Relaxed structures: Fm-3m Pt(100) on Pnma BiCuS2(001)

6 cells of Pt(100) on 2 of BiCuS2(001), with [001] along [010]; the film is strained by +4.7% and −1.1% in the plane and −2.4% along its normal. The learned potential PET-MAD placed the film on the substrate, for up to three pairs of terminations. DFT then relaxed up to 6 Å on each side of the interface, with the rest of the substrate held and the rest of the film rigid, and the same atoms of each slab alone.

The interface (Bi16Cu16Pt36S32), relaxed in r2SCAN+rVV10:
100
Lattice="3.8918 0 0 0 12.3573 0 0 0 51.84" pbc="T T F"
S 2.918 5.334 6.685
S 2.918 11.513 6.685
Cu 2.921 1.258 7.38
Cu 2.921 7.437 7.38
S 0.976 2.244 7.86
S 0.976 8.422 7.86
Bi 0.972 4.765 8.383
Bi 0.972 10.944 8.383
Bi 2.916 1.469 10.361
Bi 2.916 7.648 10.361
S 2.918 3.982 10.838
S 2.918 10.161 10.838
Cu 0.973 4.657 11.898
Cu 0.973 10.836 11.898
S 0.973 0.754 12.013
S 0.973 6.933 12.013
S 0.973 3.844 14.03
S 0.973 10.022 14.03
Cu 0.973 1.568 14.145
Cu 0.973 7.747 14.145
S 2.919 0.854 15.196
S 2.919 7.033 15.196
Bi 2.919 4.52 15.728
Bi 2.919 10.699 15.728
Bi 0.973 1.659 17.508
Bi 0.973 7.837 17.508
S 0.973 5.324 18.04
S 0.973 11.503 18.04
Cu 2.919 4.611 19.09
Cu 2.919 10.789 19.09
S 2.919 2.335 19.205
S 2.919 8.514 19.205
S 2.919 5.424 21.222
S 2.919 11.603 21.222
Cu 2.919 1.521 21.337
Cu 2.919 7.7 21.337
S 0.973 2.235 22.388
S 0.973 8.414 22.388
Bi 0.973 4.748 22.92
Bi 0.973 10.927 22.92
Bi 2.919 1.431 24.7
Bi 2.919 7.609 24.7
S 2.919 3.944 25.232
S 2.919 10.122 25.232
Cu 0.973 4.657 26.283
Cu 0.973 10.836 26.283
S 0.973 0.754 26.398
S 0.973 6.933 26.398
S 0.973 3.844 28.414
S 0.973 10.022 28.414
Cu 0.973 1.568 28.529
Cu 0.973 7.747 28.529
S 2.935 0.726 29.464
S 2.918 7.152 29.569
Bi 2.953 4.681 30.081
Bi 2.933 10.561 30.165
Bi 1.007 1.736 31.464
S 1.062 11.659 32.285
S 0.807 5.024 32.363
S 2.969 1.99 33.335
Bi 2.782 6.994 33.265
Cu 3.158 12.014 33.819
S 0.494 9.113 33.879
Cu 3.392 4.063 33.978
Pt 3.353 1.813 35.595
Pt 1.463 7.917 35.584
Pt 3.276 10.133 35.575
Pt 1.449 3.911 35.745
Pt 3.416 5.925 35.655
Pt 1.339 12.133 35.679
Pt 1.372 1.817 37.584
Pt 3.37 3.895 37.61
Pt 1.42 5.994 37.611
Pt 3.354 8.018 37.57
Pt 1.402 10.033 37.559
Pt 3.32 12.105 37.562
Pt 3.332 1.81 39.508
Pt 1.406 3.869 39.487
Pt 3.355 5.943 39.513
Pt 1.399 8.019 39.498
Pt 3.341 10.076 39.494
Pt 1.385 12.119 39.472
Pt 1.397 1.823 41.388
Pt 3.343 3.882 41.388
Pt 1.397 5.942 41.388
Pt 3.343 8.001 41.388
Pt 1.397 10.061 41.388
Pt 3.343 12.12 41.388
Pt 3.345 1.821 43.301
Pt 1.399 3.88 43.301
Pt 3.345 5.94 43.301
Pt 1.399 7.999 43.301
Pt 3.345 10.059 43.301
Pt 1.399 12.118 43.301
Pt 1.401 1.821 45.165
Pt 3.346 3.88 45.165
Pt 1.401 5.94 45.165
Pt 3.346 7.999 45.165
Pt 1.401 10.059 45.165
Pt 3.346 12.118 45.165

The strained slab of Fm-3m Pt(100) alone (Pt36), relaxed in r2SCAN+rVV10:
36
Lattice="3.8918 0 0 0 12.3573 0 0 0 23.04" pbc="T T F"
Pt 3.336 1.8 6.833
Pt 1.391 3.859 6.833
Pt 3.336 5.919 6.833
Pt 1.389 7.978 6.833
Pt 3.336 10.038 6.833
Pt 1.39 12.097 6.833
Pt 1.39 1.797 8.688
Pt 3.336 3.857 8.688
Pt 1.39 5.916 8.688
Pt 3.335 7.976 8.687
Pt 1.39 10.035 8.687
Pt 3.336 12.094 8.687
Pt 3.335 1.793 10.577
Pt 1.39 3.853 10.578
Pt 3.335 5.913 10.577
Pt 1.389 7.972 10.577
Pt 3.335 10.031 10.577
Pt 1.39 12.091 10.577
Pt 1.389 1.792 12.477
Pt 3.335 3.851 12.477
Pt 1.389 5.911 12.477
Pt 3.335 7.97 12.477
Pt 1.389 10.03 12.477
Pt 3.335 12.089 12.477
Pt 3.338 1.789 14.39
Pt 1.392 3.849 14.39
Pt 3.338 5.908 14.39
Pt 1.392 7.968 14.39
Pt 3.338 10.027 14.39
Pt 1.392 12.087 14.39
Pt 1.393 1.789 16.254
Pt 3.339 3.849 16.254
Pt 1.393 5.908 16.254
Pt 3.339 7.968 16.254
Pt 1.393 10.027 16.254
Pt 3.339 12.087 16.254
